Relaxed surfaces of NiS (R3m)

Miller indices refer to the conventional cell with roughly a = 9.6 Å, c = 3.1 Å. A slab's termination, or an adsorbate's site, needn't be the most stable one. Unless it was free, the lattice is the bulk crystal's, which may come from another functional.

A (02-21) slab (18 Ni and 18 S atoms, net moment 1.9 μB), relaxed in r2SCAN with the first 12 atoms held:
36
Lattice="5.9077 0 0 -1.8318 5.6165 0 0 0 28.223" pbc="T T F"
S 1.577 2.173 12.007
Ni 5.408 1.445 12.514
Ni -0.303 5.589 12.514
S 4.531 3.507 12.83
S 1.929 5.395 12.83
Ni 2.454 3.381 13.707
S 0.455 0.627 14.516
Ni 4.483 4.043 15.022
Ni 2.454 5.516 15.022
S 3.409 1.961 15.338
S 0.807 3.849 15.338
Ni 1.332 1.835 16.216
S 3.709 5.104 7.212
S 2.762 0.98 7.77
S 0.081 2.929 7.774
Ni 3.785 3.086 7.833
Ni 1.766 4.554 7.833
Ni 0.639 0.874 8.614
S 2.654 3.651 9.635
Ni 2.654 1.475 10.002
Ni 0.585 2.975 10.004
S 4.897 1.293 10.315
S -0.284 5.055 10.316
Ni 3.579 4.927 11.231
S 3.375 4.738 17.043
Ni 3.346 2.499 17.529
Ni 1.306 3.955 17.52
S -0.291 2.397 17.822
S 2.276 0.387 17.854
Ni 0.224 0.455 18.683
S 2.524 2.979 19.616
Ni 0.309 2.745 19.894
Ni 2.653 0.784 19.999
S 4.866 0.681 20.44
Ni 4.018 4.335 20.373
S 0.073 4.588 21.017

A (12-32) slab (48 Ni and 48 S atoms), relaxed in r2SCAN with the first 34 atoms held:
96
Lattice="5.9077 0 0 2.2441 20.0129 0 0 0 25.2329" pbc="T T F"
Ni 2.651 3.137 10.848
Ni 3.773 13.144 10.848
Ni 3.576 6.736 11.149
Ni 4.698 16.743 11.149
S 4.883 3.028 11.203
S 5.653 9.709 11.214
S 6.005 13.034 11.203
S 6.775 19.716 11.214
S 1.577 1.2 11.676
S 2.699 11.207 11.676
Ni 3.576 9.132 11.887
Ni 4.698 19.138 11.887
Ni 5.605 7.707 12.256
Ni 6.727 17.713 12.256
Ni 5.408 1.299 12.557
S 1.577 4.272 12.622
S 1.929 7.597 12.611
Ni 6.53 11.305 12.557
S 2.699 14.279 12.622
S 3.051 17.604 12.611
S 4.531 5.77 13.084
S 5.653 15.776 13.084
Ni 5.408 3.695 13.295
Ni 6.53 13.701 13.295
Ni 1.529 2.269 13.664
Ni 2.651 12.276 13.664
S 3.761 2.16 14.019
Ni 2.454 5.868 13.965
S 4.531 8.841 14.03
S 4.883 12.167 14.019
Ni 3.576 15.875 13.965
S 5.653 18.848 14.03
S 0.455 0.333 14.492
S 1.577 10.339 14.492
S 3.54 6.058 7.266
S 4.662 16.065 7.266
S 6.476 7.378 7.483
S 7.598 17.385 7.483
Ni 1.612 5.55 8.018
Ni 2.734 15.557 8.018
Ni 3.71 4.191 8.298
Ni 4.832 14.197 8.298
S 5.909 3.986 8.371
S 7.031 13.993 8.371
S 5.511 0.616 8.455
Ni 4.603 7.484 8.501
S 6.633 10.622 8.455
Ni 5.725 17.491 8.501
S 2.735 2.129 8.805
S 3.857 12.136 8.805
Ni 3.582 0.139 9.225
Ni 4.704 10.145 9.225
Ni 6.671 8.615 9.35
Ni 7.794 18.621 9.35
Ni 0.61 2.186 9.648
Ni 1.732 12.192 9.648
S 3.036 8.578 9.656
S 4.158 18.585 9.656
S 2.611 5.128 9.951
S 3.733 15.134 9.951
S 5.662 6.676 10.353
S 6.784 16.683 10.353
Ni 0.566 4.55 10.525
Ni 1.688 14.557 10.525
Ni 2.468 8.278 14.691
Ni 3.59 18.285 14.691
Ni 4.485 6.826 15.014
Ni 5.607 16.832 15.014
Ni 4.329 0.484 15.298
Ni 5.451 10.49 15.298
S 0.855 6.797 15.372
S 1.977 16.803 15.372
S 0.703 3.336 15.585
S 1.825 13.342 15.585
Ni 4.485 2.826 16.012
Ni 5.607 12.832 16.012
S 3.803 4.891 16.37
S 4.925 14.897 16.37
Ni 0.825 1.31 16.456
Ni 1.947 11.317 16.456
Ni 1.608 5.169 16.569
Ni 2.73 15.175 16.569
S 3.055 1.218 16.937
S 3.662 7.919 16.919
S 4.177 11.224 16.937
S 4.784 17.926 16.919
Ni 5.212 6.397 17.255
Ni 1.504 7.728 17.289
Ni 6.334 16.404 17.255
Ni 2.626 17.734 17.289
Ni 5.168 9.311 17.404
Ni 6.29 19.318 17.404
S 1.221 9.832 17.919
S 2.343 19.839 17.919
S 0.963 5.94 18.497
S 2.085 15.947 18.497

A (11-20) slab (18 Ni and 18 S atoms), relaxed in r2SCAN:
36
Lattice="5.9077 0 0 -2.2441 5.8937 0 0 0 26.7568" pbc="T T F"
S 0.533 0.553 6.853
S -0.589 3.499 6.853
Ni 4.56 1.54 7.478
Ni 3.438 4.487 7.478
S 2.875 2.593 8.368
S 1.753 5.54 8.368
Ni 0.835 1.848 8.667
Ni -0.287 4.795 8.667
Ni 4.859 1.006 9.959
Ni 3.737 3.953 9.959
S 0.982 0.165 10.199
S -0.14 3.112 10.199
S 3.937 0.142 11.774
S 2.815 3.089 11.774
Ni 1.866 0.958 12.12
Ni 0.744 3.905 12.12
Ni 3.887 1.728 13.378
S 0.22 2.107 13.378
Ni 2.765 4.675 13.378
S -0.902 5.053 13.378
Ni 1.866 0.958 14.637
Ni 0.744 3.905 14.637
S 3.937 0.142 14.983
S 2.815 3.089 14.983
S 0.982 0.165 16.558
S -0.14 3.112 16.558
Ni 4.859 1.006 16.797
Ni 3.737 3.953 16.797
Ni 0.835 1.848 18.09
Ni -0.287 4.795 18.09
S 2.875 2.593 18.389
S 1.753 5.54 18.389
Ni 4.56 1.54 19.278
Ni 3.438 4.487 19.278
S 0.533 0.553 19.904
S -0.589 3.499 19.904

A (10-11) slab (24 Ni and 24 S atoms), relaxed in r2SCAN with the first 18 atoms held:
48
Lattice="5.9077 0 0 0 9.5627 0 0 0 24.7769" pbc="T T F"
Ni 3.576 1.253 10.75
Ni 0.622 3.528 10.75
Ni 0.622 6.035 10.75
Ni 3.576 8.309 10.75
Ni 5.605 0 11.522
Ni 2.651 4.781 11.522
S 1.929 0 11.893
S 4.883 4.781 11.893
S 4.531 1.607 12.884
S 1.577 3.174 12.884
S 1.577 6.388 12.884
S 4.531 7.956 12.884
Ni 2.454 1.253 13.697
Ni 5.408 3.528 13.697
Ni 5.408 6.035 13.697
Ni 2.454 8.309 13.697
Ni 4.483 0 14.469
Ni 1.529 4.781 14.469
S 0.552 1.743 7.07
S 3.506 3.038 7.07
S 3.506 6.524 7.07
S 0.552 7.82 7.07
Ni 4.575 1.406 8.018
Ni 1.622 3.376 8.018
Ni 1.622 6.187 8.018
Ni 4.575 8.157 8.018
Ni 0.719 0 8.478
Ni 3.673 4.781 8.478
S 2.996 0 8.801
S 0.043 4.781 8.801
S 5.685 1.559 9.992
S 2.731 3.222 9.992
S 2.731 6.34 9.992
S 5.685 8.004 9.992
S 0.87 0 14.739
S 3.824 4.781 14.739
S 3.48 1.666 15.941
S 0.526 3.115 15.941
S 0.526 6.447 15.941
S 3.48 7.897 15.941
Ni 1.415 1.205 16.492
Ni 4.369 3.576 16.492
Ni 4.369 5.987 16.492
Ni 1.415 8.358 16.492
Ni 3.99 0 17.146
Ni 1.036 4.781 17.146
S 0.137 0 17.781
S 3.09 4.781 17.781
